Relaxed point defects in Y2CI2 (R-3m)

Each is one defect in a periodic cell, named by the atoms that it adds and removes. Nearby atoms may have rearranged, and its site needn't be the most stable one. Unless it was free, the lattice is the bulk crystal's, which may come from another functional.

I in place of one Y atom (C10I21Y19, charge +2), relaxed in r2SCAN+rVV10:
50
Lattice="-9.6454 3.3413 0 -3.8582 -4.455 -10.4507 -5.7873 -5.5688 10.4507" pbc="T T T"
Y -11.611 -2.235 -9.094
I -13.527 -3.365 -6.984
I -9.663 -3.315 -6.955
I -5.801 -3.31 -6.959
I -11.612 -0.016 -6.96
I -15.443 -4.486 -3.482
I -11.567 -4.472 -3.482
I -7.733 -4.438 -3.472
I -13.494 -1.115 -3.471
I -9.621 -1.105 -3.466
I -5.806 -1.089 -3.476
Y -5.84 -5.612 -1.386
Y -11.516 -2.264 -1.377
Y -3.864 -2.154 -1.382
Y -17.363 -5.576 -1.308
Y -13.509 -5.581 -1.322
Y -9.652 -5.581 -1.313
Y -7.722 -2.218 -1.314
Y -9.639 1.125 -1.308
Y -5.794 1.121 -1.299
C -5.704 -3.391 -0.088
C -13.491 -3.25 -0.088
C -11.667 -0.056 -0.086
C -7.7 -6.674 0.018
C -15.42 -6.638 0.016
C -11.589 -6.636 0.027
C -9.613 -3.338 0.011
C -7.741 -0.032 0.027
C -3.877 -0.022 0.012
C -0.043 -0.039 0.026
I -13.492 -1.106 0.793
Y -9.677 -7.804 1.341
Y -13.526 -7.742 1.35
Y -15.509 -4.459 1.381
Y -7.718 -4.538 1.382
Y -11.512 -4.448 1.385
Y -9.594 -1.194 1.397
Y -5.739 -1.057 1.388
Y -1.982 -1.056 1.388
I -9.645 -5.6 3.505
I -5.787 -5.58 3.482
I -13.51 -5.537 3.471
I -7.676 -2.257 3.481
I -11.561 -2.234 3.487
I -3.862 -2.222 3.49
I -7.701 -6.665 6.98
I -13.514 -3.344 7.018
I -9.66 -3.338 7.008
I -5.788 -3.346 7.004
Y -7.722 -4.453 9.142

I in place of one Y atom (C10I21Y19, charge -2), relaxed in r2SCAN+rVV10:
50
Lattice="-9.6454 3.3413 0 -3.8582 -4.455 -10.4507 -5.7873 -5.5688 10.4507" pbc="T T T"
Y -11.557 -2.248 -9.139
I -5.777 -3.355 -7.005
I -13.495 -3.346 -6.956
I -9.643 -3.339 -6.998
I -11.573 -0.022 -6.977
I -15.436 -4.444 -3.452
I -5.855 -1.101 -3.522
I -7.717 -4.473 -3.394
I -11.562 -4.44 -3.437
I -13.518 -1.113 -3.397
I -9.701 -1.133 -3.439
Y -3.844 -2.012 -1.474
Y -17.355 -5.58 -1.276
Y -13.517 -5.637 -1.344
Y -9.667 -5.567 -1.259
Y -7.772 -2.221 -1.28
Y -9.598 1.122 -1.307
Y -5.804 1.112 -1.297
Y -5.789 -5.605 -1.207
Y -11.634 -2.243 -1.171
C -13.509 -3.707 -0.062
C -3.84 -0.029 -0.061
C -15.448 -6.769 0.001
C -11.547 -6.796 0.002
C -19.254 -6.66 -0.001
C -7.696 -6.689 0.014
C -9.729 -3.378 0.031
C -6.151 -3.309 -0.031
C -7.632 0.005 0.027
C -11.189 0.052 -0.014
I -3.978 -3.834 0.685
Y -13.493 -7.808 1.293
Y -9.653 -7.825 1.318
Y -15.371 -4.457 1.325
Y -11.656 -4.44 1.336
Y -5.784 -1.152 1.311
Y -1.953 -1.211 1.314
Y -7.774 -4.487 1.371
Y -9.65 -1.123 1.372
I -5.792 -5.581 3.443
I -11.606 -2.22 3.446
I -13.527 -5.616 3.501
I -9.684 -5.593 3.493
I -7.693 -2.246 3.499
I -3.831 -2.067 3.67
I -7.65 -6.662 6.915
I -9.628 -3.401 6.948
I -13.465 -3.335 6.965
I -5.765 -3.335 7.005
Y -7.68 -4.449 9.155

I in place of one Y atom (C10I21Y19, charge +1, atomic moments summing to 0.7 μB), relaxed in r2SCAN+rVV10:
50
Lattice="-9.6454 3.3413 0 -3.8582 -4.455 -10.4507 -5.7873 -5.5688 10.4507" pbc="T T T"
Y -11.624 -2.241 -9.106
I -13.534 -3.355 -6.979
I -9.667 -3.328 -6.968
I -5.802 -3.329 -6.959
I -11.602 -0.013 -6.966
I -11.567 -4.505 -3.515
I -7.736 -4.458 -3.468
I -9.637 -1.069 -3.537
I -5.792 -1.077 -3.472
I -15.439 -4.435 -3.428
I -13.515 -1.108 -3.419
Y -11.435 -2.32 -1.446
Y -7.742 -2.187 -1.351
Y -17.357 -5.561 -1.295
Y -13.497 -5.57 -1.302
Y -9.647 -5.593 -1.303
Y -5.832 -5.527 -1.303
Y -3.925 -2.198 -1.297
Y -9.642 1.117 -1.3
Y -5.812 1.128 -1.287
C -13.447 -3.36 -0.095
C -6.063 -3.191 -0.124
C -11.531 -0.045 -0.095
C -11.572 -6.672 0.025
C -7.686 -6.655 0.009
C -15.41 -6.641 0.016
C -9.715 -3.328 -0.009
C -7.766 0.04 0.018
C -3.875 -0.043 0.021
C -0.037 -0.013 0.032
I -13.18 -1.298 0.818
Y -13.525 -7.752 1.348
Y -9.679 -7.799 1.342
Y -15.498 -4.451 1.372
Y -7.716 -4.457 1.355
Y -11.515 -4.43 1.368
Y -9.651 -1.17 1.371
Y -5.818 -1.089 1.352
Y -1.989 -1.066 1.377
I -5.751 -5.554 3.412
I -3.872 -2.271 3.409
I -9.636 -5.609 3.483
I -13.503 -5.535 3.462
I -7.674 -2.239 3.481
I -11.436 -2.316 3.652
I -7.752 -6.684 7.022
I -5.793 -3.351 7.007
I -13.52 -3.331 7.015
I -9.655 -3.332 7.036
Y -7.726 -4.466 9.161

I in place of one Y atom (C10I21Y19, charge -1, atomic moments summing to 0.6 μB), loosely relaxed in r2SCAN+rVV10:
50
Lattice="-9.6454 3.3413 0 -3.8582 -4.455 -10.4507 -5.7873 -5.5688 10.4507" pbc="T T T"
Y -11.567 -2.258 -9.13
I -13.498 -3.362 -6.955
I -9.652 -3.353 -6.987
I -5.781 -3.353 -6.994
I -11.6 -0.029 -6.963
I -9.676 -1.123 -3.459
I -5.837 -1.085 -3.516
I -15.434 -4.452 -3.446
I -7.728 -4.46 -3.42
I -11.563 -4.444 -3.432
I -13.515 -1.109 -3.413
Y -3.842 -2.04 -1.457
Y -17.368 -5.58 -1.284
Y -13.512 -5.619 -1.316
Y -9.66 -5.563 -1.269
Y -5.831 -5.586 -1.26
Y -7.753 -2.211 -1.292
Y -9.599 1.126 -1.319
Y -5.803 1.102 -1.289
Y -11.568 -2.204 -1.229
C -13.53 -3.643 -0.09
C -19.26 -6.655 0.008
C -15.434 -6.734 0.016
C -11.566 -6.75 0.015
C -7.697 -6.69 0.021
C -9.732 -3.371 0.024
C -6.138 -3.316 -0.05
C -3.834 -0.056 -0.032
C -11.193 0.044 -0.041
C -7.627 0.01 0.024
I -3.981 -3.933 0.662
Y -13.504 -7.805 1.323
Y -9.657 -7.829 1.326
Y -1.942 -1.203 1.325
Y -5.789 -1.146 1.323
Y -15.454 -4.488 1.356
Y -11.572 -4.464 1.358
Y -7.753 -4.486 1.373
Y -9.65 -1.124 1.366
I -5.795 -5.6 3.445
I -11.617 -2.235 3.431
I -13.518 -5.601 3.49
I -9.675 -5.61 3.499
I -7.692 -2.247 3.498
I -3.843 -2.096 3.64
I -7.663 -6.651 6.926
I -9.628 -3.364 6.988
I -13.459 -3.334 6.974
I -5.77 -3.33 7.008
Y -7.682 -4.459 9.164

C in place of one I atom (C11I19Y20, charge -3), loosely relaxed in r2SCAN+rVV10:
50
Lattice="-9.6454 3.3413 0 -3.8582 -4.455 -10.4507 -5.7873 -5.5688 10.4507" pbc="T T T"
Y -11.556 -2.226 -9.198
I -13.483 -3.326 -7.026
I -9.656 -3.346 -7.02
I -5.785 -3.345 -7.009
I -11.569 -0.014 -7.012
I -11.592 -4.455 -3.514
I -15.405 -4.43 -3.524
I -7.697 -4.447 -3.523
I -9.674 -1.095 -3.52
I -5.794 -1.141 -3.529
C -13.492 -1.113 -1.832
Y -5.696 -5.506 -1.432
Y -3.868 -2.326 -1.435
Y -11.647 -2.187 -1.425
Y -13.493 -5.566 -1.309
Y -9.623 -5.554 -1.313
Y -17.359 -5.542 -1.324
Y -7.725 -2.242 -1.307
Y -9.646 1.115 -1.322
Y -5.77 1.096 -1.325
C -7.802 -6.761 -0.009
C -15.458 -6.7 -0.039
C -11.567 -6.697 -0.044
C -9.581 -3.401 -0.006
C -7.7 0.032 -0.043
C -3.849 0.123 -0.003
C -13.503 -3.542 0.076
C -5.945 -3.233 0.081
C -11.398 0.093 0.083
Y -13.501 -1.112 1.075
Y -1.923 -1.131 1.247
Y -13.495 -7.809 1.279
Y -9.627 -7.778 1.27
Y -15.416 -4.445 1.251
Y -11.589 -4.444 1.251
Y -7.712 -4.422 1.268
Y -9.667 -1.101 1.257
Y -5.8 -1.135 1.253
I -13.504 -5.574 3.448
I -5.745 -5.557 3.379
I -3.866 -2.265 3.369
I -11.608 -2.206 3.38
I -9.658 -5.565 3.453
I -7.719 -2.212 3.459
I -7.72 -6.707 6.919
I -9.641 -3.355 6.951
I -13.476 -3.324 6.953
I -5.781 -3.342 6.953
Y -7.725 -4.464 9.138
C -5.779 -5.561 10.41

C in place of one Y atom (C11I20Y19, charge +1), loosely relaxed in r2SCAN+rVV10:
50
Lattice="-9.6454 3.3413 0 -3.8582 -4.455 -10.4507 -5.7873 -5.5688 10.4507" pbc="T T T"
Y -11.596 -2.249 -9.079
I -13.561 -3.39 -6.998
I -9.649 -3.371 -6.963
I -5.8 -3.382 -6.976
I -11.58 -0.047 -6.951
I -5.971 -1.074 -3.558
I -13.507 -1.134 -3.457
I -15.434 -4.464 -3.442
I -11.537 -4.449 -3.408
I -7.646 -4.47 -3.315
I -9.745 -1.14 -3.324
Y -3.876 -1.892 -1.676
Y -17.32 -5.58 -1.263
Y -13.494 -5.633 -1.343
Y -7.825 -2.2 -1.273
Y -9.58 1.166 -1.306
Y -5.808 1.176 -1.297
Y -5.629 -5.671 -1.186
Y -9.607 -5.579 -1.241
Y -11.776 -2.307 -1.155
C -13.486 -3.642 -0.129
C -15.489 -6.767 0.021
C -11.521 -6.775 0.04
C -5.27 -3.306 -0.031
C -7.795 -0.075 0.021
C -12.227 0.04 -0.034
C -3.891 0.034 -0.033
C -9.678 3.251 0.007
C -7.667 -6.674 0.088
C -3.923 -3.451 0.145
C -9.576 -3.354 0.111
Y -13.507 -7.802 1.327
Y -5.652 -1.117 1.342
Y -2.042 -1.12 1.322
Y -9.67 -7.826 1.37
Y -15.386 -4.467 1.38
Y -11.635 -4.48 1.383
Y -7.745 -4.61 1.468
Y -9.526 -1.273 1.499
I -5.716 -5.57 3.415
I -11.624 -2.228 3.395
I -13.518 -5.613 3.521
I -9.667 -5.613 3.529
I -7.628 -2.288 3.513
I -3.852 -2.235 3.485
I -7.58 -6.639 6.869
I -9.644 -3.396 6.955
I -13.518 -3.335 7
I -5.745 -3.319 7.029
Y -7.676 -4.399 9.143

C in place of one Y atom (C11I20Y19, charge -1), loosely relaxed in r2SCAN+rVV10:
50
Lattice="-9.6454 3.3413 0 -3.8582 -4.455 -10.4507 -5.7873 -5.5688 10.4507" pbc="T T T"
Y -11.509 -2.23 -9.13
I -9.607 -3.384 -6.963
I -5.785 -3.406 -6.961
I -13.458 -3.366 -6.942
I -11.564 -0.046 -6.948
I -15.4 -4.44 -3.454
I -9.659 -1.14 -3.474
I -11.546 -4.427 -3.415
I -5.751 -1.188 -3.383
I -13.49 -1.127 -3.362
I -7.659 -4.475 -3.33
Y -3.451 -2.103 -1.408
Y -17.321 -5.599 -1.28
Y -13.501 -5.633 -1.326
Y -9.672 -5.577 -1.256
Y -7.889 -2.175 -1.281
Y -9.503 1.129 -1.343
Y -5.73 1.076 -1.308
Y -5.721 -5.721 -1.16
Y -11.656 -2.199 -1.153
C -5.322 -3.074 -0.334
C -11.26 0.173 -0.156
C -13.551 -3.642 -0.095
C -15.42 -6.782 0.019
C -11.53 -6.781 0.018
C -19.172 -6.646 0.013
C -9.751 -3.347 0.044
C -7.609 -0.059 -0.003
C -3.769 -0.019 -0.01
C -7.707 -6.691 0.066
C -6.361 -3.543 0.214
Y -9.652 -7.878 1.347
Y -13.46 -7.826 1.313
Y -1.861 -1.198 1.319
Y -5.703 -1.065 1.33
Y -15.384 -4.467 1.368
Y -11.703 -4.418 1.353
Y -9.707 -1.088 1.358
Y -7.995 -4.643 1.52
I -3.829 -2.312 3.341
I -5.78 -5.547 3.369
I -11.604 -2.23 3.423
I -7.688 -2.246 3.432
I -13.53 -5.622 3.521
I -9.808 -5.673 3.62
I -7.527 -6.609 6.838
I -13.385 -3.328 6.946
I -9.575 -3.388 6.96
I -5.715 -3.324 7.002
Y -7.633 -4.422 9.149

C in place of one Y atom (C11I20Y19, charge -3), loosely relaxed in r2SCAN+rVV10:
50
Lattice="-9.6454 3.3413 0 -3.8582 -4.455 -10.4507 -5.7873 -5.5688 10.4507" pbc="T T T"
Y -11.503 -2.263 -9.151
I -13.475 -3.356 -6.956
I -9.613 -3.421 -7.004
I -5.777 -3.408 -6.963
I -11.553 -0.054 -6.955
I -13.447 -1.145 -3.453
I -9.642 -1.136 -3.469
I -15.392 -4.41 -3.424
I -11.538 -4.438 -3.405
I -5.747 -1.21 -3.354
I -7.651 -4.487 -3.343
Y -3.481 -2.191 -1.373
Y -17.315 -5.556 -1.256
Y -13.508 -5.619 -1.304
Y -7.914 -2.233 -1.254
Y -9.502 1.139 -1.334
Y -5.709 1.054 -1.288
Y -9.679 -5.578 -1.225
Y -5.678 -5.52 -1.095
Y -11.684 -2.203 -1.132
C -5.237 -3.139 -0.298
C -13.53 -3.615 -0.079
C -11.243 0.161 -0.139
C -15.409 -6.779 0.016
C -19.182 -6.672 0.007
C -11.525 -6.729 0.015
C -9.787 -3.343 0.036
C -7.628 -0.032 -0.001
C -3.69 0.066 -0.044
C -7.76 -6.777 0.103
C -6.414 -3.485 0.174
Y -13.463 -7.88 1.298
Y -9.607 -7.839 1.334
Y -15.412 -4.451 1.332
Y -11.706 -4.441 1.344
Y -5.791 -1.268 1.262
Y -1.867 -1.179 1.287
Y -9.7 -1.078 1.343
Y -7.96 -4.537 1.478
I -5.778 -5.539 3.348
I -3.83 -2.3 3.345
I -11.613 -2.222 3.419
I -13.54 -5.623 3.51
I -7.733 -2.227 3.517
I -9.786 -5.659 3.599
I -7.534 -6.618 6.85
I -9.574 -3.378 6.966
I -13.383 -3.333 6.954
I -5.714 -3.318 7.006
Y -7.658 -4.455 9.164

C in place of one Y atom (C11I20Y19, charge -5), relaxed in r2SCAN+rVV10:
50
Lattice="-9.6454 3.3413 0 -3.8582 -4.455 -10.4507 -5.7873 -5.5688 10.4507" pbc="T T T"
Y -11.536 -2.218 -9.134
I -5.726 -3.323 -6.961
I -11.504 0.046 -6.977
I -13.473 -3.319 -6.941
I -9.598 -3.165 -6.816
I -15.409 -4.639 -3.598
I -7.697 -4.515 -3.475
I -11.521 -4.484 -3.436
I -13.44 -1.167 -3.447
I -9.66 -1.152 -3.417
I -5.746 -1.215 -3.353
Y -5.73 -5.853 -1.4
Y -13.438 -5.695 -1.331
Y -17.337 -5.624 -1.278
Y -9.578 -5.582 -1.265
Y -9.62 1.095 -1.27
Y -7.777 -2.21 -1.247
Y -5.773 1.047 -1.217
Y -11.645 -2.213 -1.145
Y -3.89 -2.414 -1.049
C -5.876 -3.856 -0.418
C -13.459 -3.692 -0.16
C -7.697 -6.838 -0.053
C -11.372 0.1 -0.067
C -19.252 -6.651 0.03
C -15.404 -6.742 0.014
C -11.502 -6.727 -0.005
C -9.662 -3.339 -0.001
C -7.717 0.114 0.058
C -3.766 0.088 0.1
C -5.922 -2.738 0.306
Y -15.335 -4.454 1.248
Y -13.46 -7.838 1.316
Y -9.568 -7.811 1.281
Y -11.586 -4.46 1.269
Y -7.58 -4.369 1.266
Y -1.927 -1.179 1.332
Y -9.67 -1.066 1.324
Y -5.84 -0.876 1.481
I -5.704 -5.524 3.339
I -9.579 -5.545 3.411
I -11.587 -2.212 3.374
I -13.446 -5.556 3.488
I -7.734 -2.193 3.535
I -3.835 -2.194 3.467
I -9.625 -3.464 6.977
I -13.46 -3.414 6.981
I -5.767 -3.401 7.003
I -7.747 -6.747 7.052
Y -7.684 -4.537 9.218

C in place of one Y atom (C11I20Y19, charge -2, atomic moments summing to 0.6 μB), loosely relaxed in r2SCAN+rVV10:
50
Lattice="-9.6454 3.3413 0 -3.8582 -4.455 -10.4507 -5.7873 -5.5688 10.4507" pbc="T T T"
Y -11.507 -2.246 -9.14
I -13.474 -3.363 -6.951
I -9.607 -3.413 -6.99
I -5.783 -3.411 -6.961
I -11.553 -0.048 -6.952
I -9.643 -1.14 -3.473
I -15.397 -4.413 -3.428
I -11.535 -4.436 -3.408
I -5.747 -1.191 -3.368
I -13.459 -1.142 -3.421
I -7.652 -4.482 -3.329
Y -3.47 -2.147 -1.396
Y -17.318 -5.572 -1.266
Y -13.505 -5.622 -1.314
Y -7.895 -2.197 -1.268
Y -9.509 1.139 -1.338
Y -5.715 1.067 -1.298
Y -9.675 -5.584 -1.241
Y -11.662 -2.199 -1.15
Y -5.684 -5.609 -1.115
C -5.304 -3.093 -0.349
C -13.538 -3.62 -0.089
C -11.255 0.164 -0.146
C -15.411 -6.779 0.021
C -19.177 -6.664 0.01
C -11.525 -6.75 0.015
C -9.763 -3.344 0.037
C -7.619 -0.05 0.001
C -3.722 0.03 -0.031
C -7.738 -6.742 0.09
C -6.378 -3.517 0.213
Y -13.461 -7.86 1.306
Y -9.626 -7.856 1.338
Y -11.701 -4.431 1.347
Y -5.766 -1.181 1.296
Y -1.867 -1.184 1.301
Y -15.396 -4.461 1.352
Y -9.709 -1.084 1.353
Y -7.973 -4.593 1.505
I -3.832 -2.315 3.331
I -5.778 -5.542 3.361
I -11.613 -2.224 3.421
I -13.541 -5.624 3.514
I -7.728 -2.239 3.491
I -9.791 -5.667 3.61
I -7.534 -6.614 6.843
I -9.577 -3.383 6.962
I -13.38 -3.334 6.955
I -5.712 -3.319 7.001
Y -7.652 -4.44 9.159

C in place of one Y atom (C11I20Y19, charge -4, atomic moments summing to 0.6 μB), loosely relaxed in r2SCAN+rVV10:
50
Lattice="-9.6454 3.3413 0 -3.8582 -4.455 -10.4507 -5.7873 -5.5688 10.4507" pbc="T T T"
Y -11.547 -2.206 -9.13
I -5.724 -3.326 -6.953
I -11.522 0.043 -6.972
I -13.481 -3.312 -6.936
I -9.609 -3.176 -6.819
I -15.401 -4.637 -3.605
I -11.512 -4.48 -3.432
I -7.675 -4.499 -3.447
I -13.437 -1.165 -3.44
I -9.656 -1.139 -3.427
I -5.746 -1.212 -3.345
Y -5.704 -5.879 -1.405
Y -13.435 -5.699 -1.341
Y -17.338 -5.619 -1.289
Y -9.582 -5.591 -1.273
Y -7.804 -2.18 -1.256
Y -9.615 1.117 -1.281
Y -11.639 -2.22 -1.155
Y -5.762 1.068 -1.234
Y -3.868 -2.413 -1.06
C -5.863 -3.859 -0.424
C -13.466 -3.694 -0.164
C -11.36 0.111 -0.067
C -15.406 -6.758 0.012
C -7.693 -6.84 -0.042
C -19.242 -6.661 0.025
C -11.497 -6.735 -0.003
C -9.657 -3.337 -0.003
C -7.704 0.097 0.058
C -3.774 0.091 0.1
C -5.926 -2.744 0.286
Y -13.455 -7.832 1.328
Y -9.57 -7.806 1.292
Y -15.342 -4.466 1.268
Y -11.584 -4.465 1.284
Y -7.595 -4.384 1.274
Y -1.927 -1.166 1.342
Y -9.683 -1.063 1.341
Y -5.844 -0.874 1.498
I -5.718 -5.533 3.34
I -9.589 -5.547 3.412
I -11.595 -2.223 3.372
I -3.854 -2.2 3.446
I -13.452 -5.555 3.491
I -7.74 -2.202 3.533
I -9.611 -3.473 6.97
I -13.458 -3.417 6.971
I -5.764 -3.392 7.002
I -7.744 -6.746 7.054
Y -7.688 -4.525 9.211

C in place of one Y atom (C11I20Y19, charge +2, atomic moments summing to 0.6 μB), loosely relaxed in r2SCAN+rVV10:
50
Lattice="-9.6454 3.3413 0 -3.8582 -4.455 -10.4507 -5.7873 -5.5688 10.4507" pbc="T T T"
Y -11.587 -2.261 -9.078
I -13.561 -3.391 -7.012
I -9.638 -3.356 -6.952
I -5.783 -3.397 -6.986
I -11.584 -0.059 -6.938
I -5.956 -1.05 -3.573
I -15.403 -4.461 -3.426
I -7.675 -4.461 -3.364
I -11.544 -4.414 -3.362
I -13.505 -1.131 -3.449
I -9.728 -1.143 -3.308
Y -3.903 -1.924 -1.669
Y -9.441 1.219 -1.371
Y -17.31 -5.564 -1.275
Y -13.478 -5.633 -1.3
Y -9.598 -5.579 -1.257
Y -5.73 -5.637 -1.252
Y -7.76 -2.216 -1.26
Y -5.768 1.169 -1.288
Y -11.701 -2.248 -1.161
C -13.472 -3.632 -0.092
C -15.449 -6.73 0.022
C -11.509 -6.745 0.049
C -7.641 -6.669 0.049
C -5.557 -3.312 -0.05
C -12.525 -0.06 0.021
C -7.765 -0.041 0.026
C -3.872 0.015 -0.03
C -9.662 3.254 -0.011
C -9.571 -3.335 0.106
C -4.213 -3.488 0.151
Y -2.055 -1.147 1.322
Y -13.489 -7.813 1.35
Y -9.654 -7.832 1.374
Y -7.696 -4.582 1.441
Y -15.43 -4.519 1.407
Y -11.524 -4.535 1.422
Y -5.653 -1.103 1.368
Y -9.464 -1.285 1.521
I -11.645 -2.225 3.319
I -5.679 -5.569 3.361
I -13.495 -5.62 3.51
I -9.611 -5.626 3.55
I -7.607 -2.296 3.543
I -3.851 -2.243 3.491
I -7.592 -6.65 6.899
I -9.629 -3.37 6.983
I -13.448 -3.31 6.953
I -5.73 -3.317 7.02
Y -7.655 -4.418 9.144

Y in place of one I atom (C10I19Y21, charge +2), loosely relaxed in r2SCAN+rVV10:
50
Lattice="-9.6454 3.3413 0 -3.8582 -4.455 -10.4507 -5.7873 -5.5688 10.4507" pbc="T T T"
Y -11.553 -2.206 -9.164
I -9.643 -3.325 -6.995
I -13.478 -3.365 -6.914
I -5.82 -3.304 -6.939
I -11.627 -0.03 -6.86
Y -4.553 -4.821 -4.559
I -7.564 -4.437 -3.571
I -15.299 -4.311 -3.571
I -11.556 -4.355 -3.514
I -5.725 -1.214 -3.515
I -9.674 -1.104 -3.475
Y -17.373 -5.55 -1.308
Y -13.467 -5.551 -1.296
Y -9.638 -5.573 -1.296
Y -3.845 -2.31 -1.317
Y -11.614 -2.194 -1.317
Y -7.708 -2.209 -1.295
Y -9.627 1.114 -1.317
Y -5.773 1.119 -1.34
Y -5.747 -5.547 -1.211
C -19.257 -6.657 0.005
C -15.424 -6.686 -0.001
C -11.554 -6.671 -0.014
C -7.717 -6.669 -0.004
C -13.52 -3.373 0.038
C -9.668 -3.318 -0.021
C -5.808 -3.331 0.028
C -11.558 0.019 0.033
C -7.708 0.005 -0.023
C -3.835 -0.004 0.001
Y -13.54 -7.776 1.28
Y -9.621 -7.777 1.304
Y -15.404 -4.455 1.344
Y -11.574 -4.457 1.33
Y -7.713 -4.428 1.344
Y -9.64 -1.156 1.287
Y -5.79 -1.109 1.31
Y -1.951 -1.119 1.274
Y -13.487 -1.11 1.362
I -13.52 -5.586 3.484
I -9.641 -5.569 3.474
I -5.796 -5.582 3.486
I -11.547 -2.225 3.479
I -7.723 -2.2 3.481
I -3.855 -2.212 3.471
I -7.733 -6.749 6.976
I -13.466 -3.304 6.971
I -9.626 -3.302 6.977
I -5.77 -3.309 6.971
Y -7.719 -4.456 9.122

Y in place of one I atom (C10I19Y21, charge +4), relaxed in r2SCAN+rVV10:
50
Lattice="-9.6454 3.3413 0 -3.8582 -4.455 -10.4507 -5.7873 -5.5688 10.4507" pbc="T T T"
Y -11.5 -2.174 -9.172
I -9.594 -3.31 -6.976
I -11.558 0.013 -6.963
I -13.324 -3.377 -6.913
I -5.754 -3.171 -6.94
Y -5.703 -5.502 -5.255
I -15.339 -4.466 -3.47
I -11.563 -4.354 -3.473
I -7.73 -4.38 -3.479
I -5.721 -1.197 -3.469
I -9.679 -1.097 -3.463
Y -5.763 1.16 -1.364
Y -17.388 -5.577 -1.308
Y -13.411 -5.567 -1.281
Y -9.657 -5.574 -1.266
Y -7.668 -2.157 -1.28
Y -9.627 1.119 -1.329
Y -5.827 -5.582 -1.173
Y -11.468 -2.26 -1.249
Y -3.822 -2.135 -1.232
C -15.389 -6.676 -0.006
C -7.683 -6.654 -0.013
C -19.24 -6.644 0.026
C -11.54 -6.646 0.013
C -13.497 -3.297 -0.023
C -9.646 -3.311 0.007
C -5.765 -3.341 -0.007
C -11.526 0.043 0.036
C -7.659 0.012 0.006
C -3.794 -0.01 0.031
Y -9.558 -7.756 1.315
Y -13.524 -7.744 1.292
Y -13.467 -1.15 1.299
Y -9.617 -1.136 1.315
Y -1.883 -1.088 1.265
Y -5.81 -1.033 1.315
Y -15.387 -4.451 1.353
Y -11.53 -4.46 1.388
Y -7.68 -4.415 1.37
I -13.484 -5.555 3.498
I -9.6 -5.55 3.5
I -5.744 -5.541 3.484
I -11.53 -2.188 3.487
I -7.663 -2.202 3.493
I -3.882 -2.243 3.555
I -7.735 -6.748 6.989
I -13.465 -3.313 6.968
I -9.596 -3.308 6.978
I -5.764 -3.312 6.987
Y -7.692 -4.436 9.129

Y in place of one I atom (C10I19Y21, charge +3, atomic moments summing to 0.5 μB), relaxed in r2SCAN+rVV10:
50
Lattice="-9.6454 3.3413 0 -3.8582 -4.455 -10.4507 -5.7873 -5.5688 10.4507" pbc="T T T"
Y -11.518 -2.187 -9.173
I -9.609 -3.31 -6.99
I -5.772 -3.188 -6.963
I -11.577 -0.006 -6.951
I -13.368 -3.393 -6.946
Y -5.218 -5.214 -4.898
I -15.383 -4.457 -3.51
I -11.6 -4.367 -3.49
I -7.743 -4.42 -3.52
I -5.739 -1.206 -3.485
I -9.692 -1.095 -3.464
Y -5.768 1.133 -1.351
Y -17.387 -5.566 -1.312
Y -13.447 -5.566 -1.29
Y -9.655 -5.576 -1.286
Y -11.538 -2.237 -1.279
Y -7.684 -2.177 -1.289
Y -3.834 -2.203 -1.267
Y -9.633 1.116 -1.319
Y -5.765 -5.551 -1.212
C -19.248 -6.655 0.014
C -15.403 -6.678 -0.011
C -11.552 -6.662 0
C -7.7 -6.655 -0.018
C -13.501 -3.315 0.004
C -9.664 -3.313 -0.012
C -5.771 -3.333 0.014
C -11.548 0.03 0.036
C -7.676 0 -0.003
C -3.813 -0.025 0.016
Y -13.534 -7.754 1.279
Y -9.573 -7.755 1.299
Y -15.399 -4.437 1.34
Y -7.69 -4.424 1.348
Y -9.617 -1.154 1.298
Y -13.47 -1.112 1.345
Y -5.78 -1.073 1.329
Y -1.908 -1.104 1.279
Y -11.55 -4.455 1.359
I -13.497 -5.562 3.482
I -9.608 -5.548 3.48
I -5.755 -5.539 3.484
I -11.526 -2.209 3.482
I -7.66 -2.205 3.485
I -3.739 -2.156 3.611
I -7.743 -6.757 6.983
I -13.481 -3.33 6.977
I -9.623 -3.316 6.98
I -5.784 -3.325 6.981
Y -7.705 -4.452 9.126

Y in place of one C atom (C9I20Y21, charge +1), loosely relaxed in r2SCAN+rVV10:
50
Lattice="-9.6454 3.3413 0 -3.8582 -4.455 -10.4507 -5.7873 -5.5688 10.4507" pbc="T T T"
Y -11.485 -2.312 -9.156
I -5.744 -3.363 -7.055
I -13.517 -3.309 -7.067
I -11.61 -0.023 -7.063
I -9.679 -3.357 -6.924
I -15.342 -4.389 -3.512
I -9.637 -1.229 -3.522
I -11.568 -4.478 -3.438
I -7.678 -4.477 -3.446
I -13.472 -1.118 -3.438
I -5.789 -1.122 -3.413
Y -9.639 -5.569 -1.281
Y -5.723 -5.508 -1.262
Y -11.585 -2.293 -1.261
Y -7.695 -2.3 -1.276
Y -3.815 -2.221 -1.31
Y -9.655 0.662 -1.252
Y -5.895 1.157 -1.286
Y -13.487 -5.5 -1.241
Y -17.013 -5.326 -1.245
C -11.61 -6.61 0.05
C -9.632 -3.366 0.031
C -13.497 -3.344 0.048
C -5.754 -3.349 0.042
C -11.596 -0.1 0.047
C -7.731 -0.104 0.037
C -15.361 -6.651 0.058
C -7.628 -6.639 0.069
C -3.931 0.058 0.067
Y -9.634 -7.63 1.303
Y -2.075 -1.166 1.281
Y -5.789 -1.13 1.336
Y -13.595 -7.769 1.419
Y -11.562 -4.455 1.38
Y -15.359 -4.386 1.426
Y -7.676 -4.438 1.36
Y -9.643 -1.215 1.406
Y -13.501 -1.09 1.366
I -9.624 -5.562 3.513
I -5.784 -5.554 3.547
I -11.581 -2.226 3.538
I -7.702 -2.228 3.544
I -3.85 -2.207 3.505
I -13.49 -5.577 3.567
I -7.822 -6.764 6.788
I -13.406 -3.408 6.801
I -5.77 -3.221 6.851
I -9.712 -3.295 6.956
Y -5.796 -5.599 8.457
Y -8.084 -4.227 9.231
